Relaxed structures from a DFT study of N on O's site in amorphous In-Ga-Zn oxide (In:Ga:Zn = 1:3:2)

They can include metastable forms and reference structures, such as a clean host or a free molecule. Learned potentials proposed many of the starting structures, and made any amorphous part.

A periodic cell (Ga36In12NO95Zn24, charge +1), relaxed in r2SCAN:
168
Lattice="12.7676 0 0 0 12.7676 0 0 0 12.7676" pbc="T T T"
Ga 2.438 5.816 0.074
In 3.143 2.304 0.174
O 8.786 6.294 0.192
O 11.339 0.496 0.28
Ga 8.909 3.98 0.499
O 3.576 4.442 0.515
O 5.597 6.403 0.499
Ga 7.224 7.346 0.458
In 12.306 4.338 0.74
O 4.267 9.115 0.651
O 7.224 9.318 0.81
O 0.466 8.457 0.861
Zn 9.416 0.318 0.954
Ga 2.37 9.145 1.011
Ga 11.742 9.52 0.992
Ga 8.84 10.185 1.047
Ga 12.627 1.402 1.224
O 10.041 8.784 1.182
O 6.791 0.696 1.285
O 9.015 2.168 1.319
O 11.595 6.309 1.262
O 6.764 3.899 1.487
O 2.542 7.276 1.464
O 1.256 5.216 1.614
Zn 2.481 12.224 1.578
Ga 5.507 12.269 1.673
Zn 5.604 9.504 1.927
Zn 4.384 6.932 1.992
Ga 0.554 6.966 2.013
Ga 7.315 2.244 2.063
O 2.663 2.553 2.225
O 11.941 2.847 2.188
In 9.622 6.667 2.211
O 0.855 0.341 2.335
O 9.475 4.529 2.275
O 2.254 10.449 2.344
O 7.486 6.987 2.411
O 8.994 11.422 2.432
O 4.075 0.1 2.643
Ga 2.715 4.324 2.553
O 11.836 10.225 2.699
Zn 6.381 5.176 2.818
O 4.268 5.269 3.128
O 5.861 11.061 3.06
Ga 10.524 3.376 3.254
O 5.238 8.185 3.313
In 0.724 11.271 3.548
Zn 2.041 1.506 3.701
O 0.212 7.573 3.738
Zn 10.374 11.317 3.769
O 7.043 2.098 3.887
Zn 11.316 8.574 3.879
Zn 7.602 10.954 3.917
O 10.037 1.868 4.222
O 1.807 4.715 4.2
O 9.988 7.17 4.181
Ga 6.877 7.604 4.151
Ga 4.231 11.932 4.259
O 11.391 4.377 4.596
O 6.747 5.776 4.61
O 7.815 9.127 4.606
O 11.908 12.179 4.655
O 2.306 12.397 4.66
Zn 5.343 1.863 4.821
Zn 3.404 5.771 4.793
O 2.913 7.629 4.768
Ga 8.397 1.388 4.901
Ga 4.353 8.709 4.879
Ga 0.38 3.972 5.032
O 8.569 12.264 4.985
O 0.667 2.106 5.143
O 3.494 2.327 5.086
Ga 1.221 8.116 5.176
O 10.647 9.867 5.166
O 3.831 10.385 5.237
O 5.396 -0.001 5.449
O 0.966 9.966 5.408
Zn 10.074 5.649 5.492
In 11.562 1.214 5.57
O 5.686 7.957 5.859
Ga 6.943 4.784 6.131
In 9.205 8.728 6.114
O 8.709 4.356 6.176
Ga 2.317 11.105 6.224
O 5.719 3.327 6.313
Zn 2.197 1.164 6.374
In 11.903 10.949 6.507
Ga 3.812 3.443 6.555
O 8.341 1.55 6.74
O 3.373 5.241 6.663
O 0.463 4.521 6.847
O 9.896 7.006 6.938
O 1.007 7.399 6.869
Ga 8.699 12.191 6.864
O 10.532 12.54 7.076
O 11.216 2.354 7.239
O 0.78 12.174 7.173
O 3.248 12.417 7.206
Ga 5.145 12.332 7.314
Ga 1.735 5.778 7.37
O 8.825 10.303 7.517
Zn 6.684 2.035 7.637
Zn 9.368 3.239 7.635
O 6.34 5.716 7.642
Ga 5.708 7.442 7.582
O 2.708 2.571 7.742
O 7.088 12.146 7.734
O 5.195 10.506 7.944
O 11.753 9.567 8.009
Ga 12.225 3.618 8.091
O 2.298 10.053 8.143
Zn 0.702 8.769 8.257
O 5.254 1.11 8.423
Ga 7.043 10.373 8.399
O 6.986 8.461 8.467
O 10.704 4.597 8.626
O 4.16 7.658 8.564
Zn 10.785 0.862 8.696
Ga 1.686 11.815 8.777
In 10.191 6.618 8.934
Ga 3.959 9.493 8.87
O 7.352 3.34 8.954
Zn 10.234 10.047 9.08
O 1.773 5.706 9.193
Ga 6.818 5.062 9.339
In 3.587 1.705 9.42
O 9.682 2.216 9.638
O 12.456 1.299 9.781
N 12.503 2.791 9.83
Zn 3.695 6.089 9.789
O 8.241 6.123 9.791
O 9.574 8.444 9.92
O 10.183 11.928 9.922
O 2.964 12.539 9.883
Ga 7.819 7.934 10.053
O 0.454 11.316 10.091
O 0.832 8.322 10.161
O 7.454 10.588 10.236
Ga 8.063 2.461 10.441
O 5.307 5.131 10.372
Zn 10.763 3.628 10.46
O 11.578 6.419 10.545
Ga 0.669 6.518 10.473
O 4.428 9.758 10.639
Ga 8.549 11.939 10.811
O 7.602 0.747 10.895
O 2.781 2.895 10.861
Ga 1.053 3.314 11.034
Ga 0.587 9.797 11.196
In 11.814 12.371 11.255
O 3.025 6.867 11.456
O 6.64 8.037 11.453
In 3.523 11.449 11.579
Zn 6.287 10.056 11.737
O 7.763 3.69 11.785
O 0.915 5.12 11.751
Zn 4.556 7.987 11.827
Zn 6.169 0.807 12.141
O 5.088 2.33 12.108
Zn 10.531 6.38 12.128
O 11.859 10.371 12.137
O 2.027 10.171 12.246
O 10.557 4.214 12.283
In 5.626 4.367 12.386
O 8.968 11.562 12.565
O 5.436 11.704 12.61
O 2.822 0.272 12.712
O 0.715 2.585 12.759

A periodic cell (Ga36In12NO95Zn24, charge +1), relaxed in HSE06:
168
Lattice="12.7676 0 0 0 12.7676 0 0 0 12.7676" pbc="T T T"
Ga 2.433 5.819 0.058
In 3.155 2.305 0.158
O 8.799 6.336 0.192
O 11.36 0.492 0.268
Ga 8.934 3.934 0.501
O 3.566 4.444 0.493
O 5.627 6.379 0.524
Ga 7.229 7.351 0.458
In 12.307 4.338 0.735
O 4.267 9.069 0.696
O 7.235 9.32 0.807
O 0.461 8.467 0.868
Zn 9.444 0.306 0.962
Ga 2.364 9.147 1.022
Ga 11.749 9.535 1.006
Ga 8.847 10.184 1.051
Ga 12.633 1.409 1.217
O 10.057 8.802 1.198
O 6.768 0.704 1.297
O 9.008 2.148 1.326
O 11.599 6.304 1.253
O 6.762 3.889 1.497
O 2.517 7.272 1.45
O 1.25 5.216 1.594
Zn 2.474 12.244 1.588
Ga 5.503 12.267 1.683
Zn 5.628 9.497 1.938
Ga 0.551 6.967 2.004
Zn 4.371 6.965 1.97
Ga 7.309 2.243 2.07
O 2.673 2.557 2.201
O 11.93 2.849 2.169
In 9.618 6.653 2.199
O 0.847 0.352 2.341
O 9.488 4.517 2.257
O 2.23 10.461 2.334
O 7.495 6.998 2.417
O 9.007 11.414 2.438
Ga 2.714 4.328 2.521
O 4.072 0.082 2.655
O 11.85 10.236 2.711
Zn 6.358 5.204 2.791
O 4.247 5.287 3.101
O 5.872 11.062 3.057
Ga 10.533 3.377 3.255
O 5.245 8.185 3.326
In 0.726 11.281 3.557
Zn 2.038 1.529 3.692
O 0.223 7.577 3.731
Zn 10.389 11.304 3.775
O 7.051 2.083 3.891
Zn 11.319 8.564 3.879
Zn 7.61 10.946 3.919
O 10.041 1.877 4.232
O 1.794 4.696 4.172
O 10 7.155 4.153
Ga 6.881 7.6 4.154
Ga 4.221 11.933 4.272
O 11.392 4.374 4.594
O 6.733 5.778 4.606
O 7.825 9.114 4.623
O 11.913 12.181 4.67
O 2.301 12.399 4.669
Zn 5.35 1.86 4.827
Zn 3.369 5.774 4.764
O 2.914 7.639 4.78
Ga 8.403 1.383 4.903
Ga 4.36 8.707 4.886
Ga 0.378 3.97 5.03
O 8.57 12.265 4.99
O 0.655 2.108 5.135
O 3.495 2.324 5.077
Ga 1.223 8.123 5.173
O 10.659 9.858 5.176
O 3.823 10.381 5.231
O 0.969 9.969 5.407
Zn 10.066 5.659 5.489
O 5.383 12.766 5.456
In 11.561 1.216 5.566
O 5.69 7.969 5.87
Ga 6.929 4.794 6.127
In 9.212 8.744 6.123
O 8.694 4.378 6.188
Ga 2.314 11.101 6.227
O 5.71 3.334 6.313
Zn 2.214 1.149 6.356
Ga 3.804 3.444 6.538
In 11.904 10.957 6.51
O 3.347 5.23 6.635
O 8.332 1.554 6.737
O 0.461 4.513 6.847
O 9.9 7.028 6.937
O 1.002 7.398 6.86
Ga 8.699 12.192 6.862
O 10.529 12.54 7.078
O 11.218 2.347 7.23
O 0.789 12.149 7.183
O 3.25 12.401 7.209
Ga 5.146 12.326 7.317
Ga 1.725 5.777 7.36
O 8.825 10.304 7.519
Zn 6.673 2.044 7.643
Zn 9.369 3.237 7.62
O 6.327 5.72 7.642
Ga 5.717 7.453 7.588
O 2.717 2.558 7.723
O 7.091 12.141 7.727
O 11.766 9.596 8.015
O 5.203 10.509 7.958
Ga 12.218 3.61 8.087
O 2.307 10.041 8.162
Zn 0.7 8.765 8.262
O 5.246 1.101 8.422
Ga 7.049 10.379 8.408
O 6.985 8.47 8.48
O 10.704 4.597 8.607
O 4.18 7.669 8.579
Zn 10.778 0.868 8.699
Ga 1.686 11.789 8.784
In 10.164 6.603 8.924
Ga 3.971 9.498 8.882
O 7.326 3.336 8.973
Zn 10.233 10.036 9.08
O 1.771 5.721 9.179
Ga 6.799 5.059 9.335
In 3.565 1.681 9.391
O 9.67 2.231 9.628
O 12.438 1.316 9.785
N 12.508 2.78 9.823
Zn 3.695 6.095 9.792
O 8.223 6.121 9.776
O 9.566 8.427 9.909
O 10.19 11.931 9.94
O 2.961 12.528 9.879
Ga 7.813 7.927 10.058
O 0.469 11.315 10.116
O 0.8 8.312 10.175
O 7.464 10.605 10.239
Ga 8.061 2.466 10.445
Zn 10.77 3.633 10.448
O 5.309 5.13 10.387
O 11.559 6.397 10.522
Ga 0.644 6.506 10.452
O 4.433 9.78 10.651
O 2.77 2.849 10.847
Ga 8.557 11.949 10.823
O 7.611 0.753 10.91
Ga 1.053 3.305 11.031
Ga 0.598 9.79 11.213
In 11.82 12.361 11.253
O 3.041 6.871 11.457
O 6.638 8.044 11.458
In 3.517 11.463 11.582
O 0.92 5.118 11.729
Zn 6.295 10.069 11.735
O 7.779 3.681 11.8
Zn 4.548 8.014 11.824
O 5.097 2.344 12.134
Zn 10.541 6.379 12.131
Zn 6.175 0.815 12.156
O 2.054 10.151 12.239
O 11.881 10.382 12.154
O 10.566 4.207 12.282
In 5.634 4.369 12.398
O 8.971 11.56 12.572
O 5.419 11.703 12.625
O 2.828 0.276 12.715
O 0.708 2.595 12.755

A periodic cell (Ga36In12NO95Zn24, net moment 1 μB), relaxed in r2SCAN:
168
Lattice="12.7676 0 0 0 12.7676 0 0 0 12.7676" pbc="T T T"
In 3.021 2.354 0.017
Ga 2.44 5.92 0.016
O 8.793 6.413 0.185
O 11.291 0.342 0.355
O 3.517 4.466 0.421
Ga 8.946 3.96 0.518
O 5.657 6.368 0.542
Ga 7.22 7.394 0.458
In 12.411 4.345 0.59
O 4.275 9.139 0.67
O 7.221 9.368 0.798
Zn 9.384 0.302 1.005
O 0.473 8.469 0.952
Ga 2.376 9.163 1.066
Ga 11.732 9.485 1.148
Ga 8.832 10.217 1.084
O 6.754 0.751 1.219
Ga 12.551 1.364 1.209
O 9.027 2.167 1.346
O 11.57 6.333 1.273
O 2.55 7.281 1.44
O 10.011 8.825 1.371
O 6.718 3.888 1.479
Zn 2.455 12.266 1.572
Ga 5.481 12.315 1.639
O 1.222 5.206 1.7
Zn 5.612 9.553 1.94
Ga 0.524 6.928 2.04
Zn 4.396 6.987 1.951
Ga 7.309 2.26 2.053
O 2.583 2.581 2.096
O 11.923 2.883 2.085
In 9.61 6.693 2.21
O 0.812 0.346 2.329
O 9.415 4.548 2.295
O 7.478 7.047 2.423
O 2.266 10.49 2.369
O 9.013 11.504 2.43
Ga 2.73 4.342 2.488
O 4.054 0.115 2.632
Zn 6.368 5.247 2.74
O 11.877 10.287 2.786
O 5.904 11.12 3.004
O 4.268 5.302 3.057
Ga 10.552 3.41 3.206
O 5.204 8.242 3.32
Zn 2.01 1.568 3.607
In 0.778 11.325 3.638
O 0.225 7.602 3.77
Zn 10.397 11.378 3.787
O 7.098 2.091 3.878
Zn 11.332 8.6 3.923
Zn 7.587 11.059 3.934
Ga 6.843 7.66 4.144
O 10.112 1.917 4.245
O 1.893 4.704 4.191
O 9.978 7.221 4.173
Ga 4.137 12.015 4.299
O 11.413 4.433 4.535
O 6.643 5.826 4.576
O 7.783 9.201 4.571
O 2.288 12.554 4.649
Zn 3.434 5.832 4.729
O 11.925 12.221 4.724
Zn 5.403 1.878 4.799
O 2.919 7.683 4.794
Ga 8.466 1.441 4.903
Ga 4.345 8.786 4.903
O 3.573 2.403 4.973
Ga 0.407 4.04 4.954
O 8.64 12.313 5.004
O 0.673 2.176 5.091
Ga 1.229 8.18 5.213
O 10.631 9.914 5.168
O 3.776 10.45 5.258
O 5.464 0.004 5.384
Zn 10.052 5.686 5.419
O 0.987 10.037 5.467
In 11.617 1.264 5.627
O 8.693 4.33 5.935
O 5.699 8.023 5.865
Ga 6.941 4.8 6.049
In 9.166 8.778 6.067
Zn 2.303 1.18 6.23
O 5.763 3.323 6.335
Ga 3.841 3.494 6.471
Ga 2.346 11.048 6.54
In 11.908 10.951 6.528
O 3.426 5.292 6.617
O 0.466 4.651 6.738
O 8.4 1.605 6.752
O 9.745 7.021 6.876
O 1 7.435 6.881
Ga 8.774 12.228 6.888
O 3.347 12.505 7.123
Ga 5.212 12.341 7.248
O 10.589 12.593 7.173
O 11.3 2.368 7.344
Ga 1.789 5.835 7.332
O 0.775 12.146 7.304
Zn 9.36 3.31 7.457
O 8.844 10.331 7.505
O 2.741 2.578 7.62
O 6.437 5.714 7.608
Ga 5.767 7.437 7.57
Zn 6.734 2.06 7.695
O 7.135 12.175 7.701
O 11.707 9.485 7.947
O 5.228 10.523 7.91
Ga 12.172 3.857 7.978
O 2.347 9.906 8.069
Zn 0.702 8.799 8.325
O 5.326 1.077 8.443
O 10.505 4.662 8.385
O 7.034 8.48 8.449
Ga 7.063 10.394 8.375
O 4.257 7.653 8.588
Zn 10.889 0.945 8.827
Ga 3.978 9.499 8.835
O 7.618 3.339 8.935
In 10.087 6.691 8.859
O 1.824 5.724 9.149
Zn 10.245 10.049 9.055
Ga 1.104 12.149 9.117
In 3.549 1.567 9.248
Ga 6.879 5.021 9.311
N 12.639 3.61 9.77
Zn 3.735 6.078 9.766
O 8.216 6.16 9.821
O 2.764 12.462 9.814
O 9.555 8.479 9.939
O 10.116 11.906 9.912
O 12.683 0.738 9.959
O 10.024 2.234 10.036
Ga 7.794 7.971 10.078
O 0.218 10.938 10.131
O 0.719 8.156 10.184
O 7.404 10.62 10.222
O 5.344 5.036 10.301
Zn 10.831 4.025 10.413
Ga 0.558 6.338 10.386
O 11.429 6.257 10.448
Ga 8.284 2.493 10.5
O 4.419 9.828 10.607
Ga 0.719 2.273 10.726
O 2.515 2.539 10.705
Ga 8.492 11.963 10.805
O 7.621 0.809 10.865
Ga 0.532 9.547 11.324
O 3.2 6.883 11.424
In 11.632 12.073 11.379
O 6.608 8.092 11.462
In 3.432 11.454 11.538
O 7.791 3.692 11.812
Zn 4.563 8.107 11.781
Zn 6.262 10.131 11.75
O 0.853 5.45 11.937
O 4.998 2.374 12.025
Zn 6.128 0.891 12.069
Zn 10.554 6.418 12.165
O 11.764 10.145 12.222
O 10.549 4.287 12.325
O 1.997 10.106 12.253
In 5.608 4.377 12.368
O 8.978 11.55 12.543
O 0.561 2.43 12.601
O 5.381 11.77 12.562
O 2.744 0.269 12.675

A periodic cell (Ga36In12NO95Zn24, net moment 1 μB), relaxed in HSE06:
168
Lattice="12.7676 0 0 0 12.7676 0 0 0 12.7676" pbc="T T T"
In 3.039 2.352 0.013
Ga 2.433 5.919 0.008
O 8.816 6.481 0.17
O 11.303 0.349 0.34
O 3.506 4.467 0.408
Ga 7.224 7.398 0.449
Ga 8.995 3.889 0.51
In 12.419 4.348 0.584
O 5.682 6.346 0.557
O 4.278 9.085 0.71
O 7.236 9.364 0.786
Zn 9.406 0.28 1.018
O 0.469 8.476 0.954
Ga 2.373 9.162 1.079
Ga 8.841 10.21 1.084
O 6.734 0.754 1.229
Ga 12.555 1.371 1.199
Ga 11.743 9.501 1.162
O 11.575 6.329 1.265
O 9.016 2.14 1.356
O 2.524 7.275 1.431
O 10.032 8.842 1.393
O 6.677 3.866 1.497
Zn 2.451 12.284 1.583
O 1.216 5.203 1.69
Ga 5.487 12.302 1.652
Zn 4.385 7.014 1.927
Zn 5.642 9.538 1.943
Ga 0.522 6.929 2.032
Ga 7.295 2.258 2.057
O 2.6 2.582 2.085
O 11.909 2.885 2.062
In 9.607 6.683 2.186
O 0.804 0.357 2.33
O 9.425 4.534 2.263
O 7.486 7.052 2.421
O 2.243 10.498 2.363
O 9.033 11.491 2.432
Ga 2.731 4.347 2.466
O 4.059 0.082 2.644
Zn 6.347 5.267 2.717
O 11.894 10.294 2.8
O 4.247 5.325 3.038
O 5.943 11.108 2.985
Ga 10.559 3.415 3.204
O 5.215 8.24 3.331
Zn 1.998 1.59 3.605
In 0.78 11.335 3.645
O 0.234 7.609 3.764
Zn 10.415 11.362 3.793
O 7.101 2.077 3.88
Zn 11.326 8.586 3.921
Zn 7.606 11.041 3.934
O 9.984 7.2 4.141
Ga 6.85 7.653 4.143
O 1.881 4.69 4.17
O 10.11 1.93 4.251
Ga 4.109 12.028 4.324
O 11.412 4.433 4.529
O 6.641 5.827 4.571
O 7.795 9.181 4.594
O 2.275 12.569 4.642
Zn 3.399 5.84 4.709
O 11.93 12.228 4.737
Zn 5.404 1.879 4.804
O 2.919 7.696 4.799
Ga 8.467 1.433 4.901
Ga 4.351 8.788 4.904
O 3.569 2.399 4.978
Ga 0.401 4.044 4.952
O 8.642 12.311 5.007
O 0.655 2.184 5.087
Ga 1.23 8.191 5.208
O 10.645 9.904 5.179
O 3.768 10.448 5.253
O 5.447 0.006 5.388
Zn 10.043 5.699 5.418
O 0.991 10.045 5.469
In 11.61 1.271 5.617
O 5.694 8.028 5.872
O 8.678 4.357 5.957
Ga 6.925 4.811 6.048
In 9.175 8.795 6.082
Zn 2.31 1.172 6.228
O 5.75 3.334 6.332
Ga 3.83 3.495 6.464
In 11.911 10.965 6.529
O 3.397 5.282 6.598
Ga 2.344 11.03 6.558
O 8.389 1.607 6.743
O 0.459 4.653 6.735
O 9.774 7.05 6.877
O 0.997 7.441 6.871
Ga 8.772 12.23 6.886
O 3.346 12.488 7.114
Ga 5.21 12.334 7.249
O 10.583 12.595 7.171
O 11.297 2.365 7.33
Ga 1.775 5.84 7.329
O 0.781 12.132 7.32
Zn 9.351 3.307 7.455
O 8.843 10.336 7.508
O 2.752 2.565 7.618
O 6.419 5.719 7.609
Ga 5.771 7.449 7.573
Zn 6.72 2.07 7.691
O 7.134 12.169 7.691
O 5.232 10.526 7.924
Ga 12.159 3.855 7.962
O 11.724 9.528 7.959
O 2.358 9.892 8.076
Zn 0.702 8.799 8.33
O 5.317 1.071 8.435
O 10.506 4.665 8.368
Ga 7.066 10.4 8.382
O 7.034 8.488 8.455
O 4.275 7.661 8.606
Zn 10.891 0.947 8.826
Ga 3.987 9.502 8.845
O 7.589 3.339 8.947
In 10.068 6.676 8.855
O 1.814 5.742 9.143
Zn 10.24 10.042 9.058
Ga 1.102 12.151 9.127
In 3.545 1.555 9.235
Ga 6.859 5.021 9.308
N 12.64 3.57 9.746
Zn 3.734 6.078 9.772
O 8.199 6.158 9.804
O 2.766 12.463 9.813
O 9.547 8.461 9.924
O 10.123 11.903 9.931
O 12.686 0.739 9.964
O 9.996 2.243 10.003
Ga 7.788 7.966 10.078
O 0.698 8.167 10.198
O 7.413 10.632 10.223
O 0.242 10.953 10.167
O 5.346 5.03 10.319
Zn 10.834 4.014 10.399
O 11.429 6.242 10.424
Ga 0.555 6.352 10.385
Ga 8.269 2.489 10.498
O 4.415 9.847 10.616
Ga 0.735 2.264 10.731
O 2.528 2.512 10.704
Ga 8.5 11.968 10.816
O 7.621 0.806 10.875
Ga 0.544 9.553 11.345
O 3.201 6.882 11.427
In 11.64 12.071 11.38
O 6.6 8.097 11.458
In 3.425 11.467 11.54
Zn 6.267 10.139 11.745
O 7.813 3.673 11.835
Zn 4.546 8.128 11.775
O 0.848 5.456 11.929
O 5.006 2.381 12.042
Zn 6.13 0.889 12.087
Zn 10.568 6.415 12.156
O 11.786 10.165 12.243
O 10.568 4.278 12.317
O 2.025 10.092 12.255
In 5.611 4.372 12.384
O 8.977 11.545 12.549
O 0.563 2.437 12.597
O 5.365 11.761 12.577
O 2.747 0.273 12.678

A periodic cell (Ga36In12NO95Zn24, charge -1), relaxed in r2SCAN:
168
Lattice="12.7676 0 0 0 12.7676 0 0 0 12.7676" pbc="T T T"
O 8.779 6.407 0.208
O 11.309 0.332 0.34
O 3.481 4.474 0.413
Ga 8.951 3.939 0.531
Ga 7.219 7.399 0.465
In 12.413 4.361 0.603
O 5.688 6.334 0.594
O 4.259 9.162 0.679
O 7.216 9.377 0.805
Zn 9.406 0.297 0.999
O 0.462 8.469 0.998
Ga 2.346 9.157 1.047
Ga 11.728 9.494 1.126
Ga 8.827 10.221 1.103
O 6.729 0.755 1.205
Ga 12.558 1.384 1.18
O 11.54 6.338 1.303
O 9.023 2.147 1.356
O 2.545 7.276 1.429
O 10.009 8.834 1.374
O 6.687 3.862 1.49
Zn 2.45 12.288 1.578
Ga 5.472 12.307 1.635
O 1.177 5.2 1.783
Zn 4.384 6.992 1.942
Zn 5.605 9.556 1.942
Ga 7.304 2.246 2.053
O 2.572 2.578 2.081
O 11.913 2.877 2.083
Ga 0.5 6.92 2.053
In 9.602 6.681 2.231
O 0.799 0.361 2.319
O 9.395 4.531 2.32
O 2.239 10.499 2.337
O 7.49 7.069 2.439
O 9.016 11.514 2.442
Ga 2.712 4.344 2.477
O 4.052 0.107 2.634
Zn 6.353 5.266 2.708
O 11.863 10.306 2.771
O 4.255 5.302 3.037
O 5.917 11.122 2.997
Ga 10.565 3.416 3.223
O 5.203 8.239 3.315
Zn 2 1.583 3.608
In 0.769 11.332 3.629
O 0.212 7.607 3.782
Zn 10.401 11.39 3.802
O 7.11 2.066 3.878
Zn 11.326 8.613 3.911
Zn 7.585 11.074 3.944
Ga 6.843 7.665 4.149
O 1.922 4.655 4.224
O 9.977 7.229 4.191
O 10.136 1.919 4.265
Ga 4.119 12.024 4.312
O 11.424 4.443 4.545
O 6.619 5.826 4.563
O 7.783 9.213 4.575
O 2.277 12.562 4.629
Zn 3.444 5.823 4.715
O 11.933 12.223 4.74
Zn 5.418 1.861 4.795
O 2.917 7.675 4.78
Ga 8.487 1.447 4.906
Ga 4.341 8.779 4.894
O 3.586 2.367 4.966
Ga 0.413 4.038 4.987
O 8.654 12.317 5.014
O 0.679 2.169 5.099
Ga 1.227 8.174 5.213
O 10.641 9.918 5.177
O 3.765 10.44 5.241
Zn 10.06 5.691 5.447
O 5.478 12.752 5.377
O 0.989 10.035 5.464
In 11.634 1.264 5.662
O 8.686 4.317 5.891
O 5.705 8.03 5.855
Ga 6.938 4.793 6.026
In 9.168 8.788 6.069
Zn 2.297 1.155 6.24
O 5.774 3.309 6.322
Ga 3.845 3.473 6.451
In 11.927 10.946 6.544
O 3.464 5.274 6.59
Ga 2.344 11.01 6.559
O 8.418 1.612 6.755
O 0.477 4.629 6.764
O 9.715 7.031 6.888
O 1.004 7.399 6.857
Ga 8.793 12.237 6.898
O 3.356 12.47 7.09
Ga 5.216 12.341 7.247
O 10.606 12.597 7.188
Ga 1.823 5.804 7.317
O 0.793 12.155 7.31
O 11.338 2.369 7.381
Zn 9.372 3.311 7.428
O 8.863 10.348 7.509
O 2.76 2.555 7.613
O 6.456 5.712 7.593
Ga 5.806 7.444 7.559
Zn 6.743 2.058 7.694
O 7.149 12.192 7.706
O 5.25 10.528 7.899
O 11.743 9.491 7.97
Ga 12.169 3.879 8.058
O 2.356 9.85 8.058
O 10.463 4.677 8.312
O 5.321 1.082 8.43
O 7.063 8.496 8.437
Zn 0.712 8.685 8.36
Ga 7.082 10.409 8.377
O 4.32 7.673 8.592
Zn 10.907 0.966 8.847
Ga 3.998 9.502 8.82
O 7.604 3.334 8.941
In 10.059 6.681 8.875
O 1.967 5.795 9.111
Zn 10.267 10.044 9.065
Ga 1.113 12.213 9.127
In 3.573 1.606 9.284
Ga 6.876 5.017 9.305
N 12.709 3.964 9.828
Zn 3.782 6.097 9.759
O 8.182 6.175 9.832
O 2.797 12.476 9.791
O 12.712 0.819 9.943
O 9.54 8.496 9.94
O 10.151 11.905 9.935
O 10.001 2.227 10.047
Ga 7.785 7.99 10.085
O 0.286 10.952 10.143
O 0.626 7.969 10.167
O 7.42 10.635 10.225
O 5.354 5.011 10.304
Ga 0.468 5.942 10.278
Zn 10.835 3.994 10.427
Ga 8.269 2.49 10.507
O 11.317 6.234 10.48
Ga 0.665 2.477 10.642
O 4.438 9.865 10.588
O 2.49 2.573 10.688
Ga 8.521 11.972 10.814
O 7.61 0.799 10.868
Ga 0.511 9.423 11.236
O 3.3 6.882 11.435
In 11.708 12.067 11.374
O 6.604 8.11 11.475
In 3.382 11.437 11.53
O 7.778 3.673 11.834
Zn 4.559 8.188 11.765
Zn 6.277 10.166 11.757
O 4.956 2.365 11.994
O 0.828 5.557 12.028
Zn 6.103 0.889 12.06
Zn 10.539 6.417 12.192
O 1.985 10.005 12.179
O 11.78 10.109 12.181
O 10.544 4.26 12.361
In 5.589 4.365 12.373
O 0.551 2.469 12.57
O 8.96 11.55 12.559
O 5.35 11.773 12.559
O 2.698 0.258 12.66
In 2.966 2.359 12.756
Ga 2.456 5.969 12.752
